Relaxed crystal structures

Na3AlF6 (P21/c), relaxed in r2SCAN:
{"group": "P2_1/c", "cell": {"a": 5.085, "b": 7.522, "c": 6.243, "beta": 109.39}, "sites": [["Al", "2a", 0, 0, 0], ["Na", "2c", 0, 0, 0.5], ["Na", "4e", 0.5125, 0.2586, 0.1271], ["F", "4e", 0.8539, 0.2218, 0.9707], ["F", "4e", 0.2649, 0.0556, 0.2757], ["F", "4e", 0.2393, 0.0667, 0.8559]]}
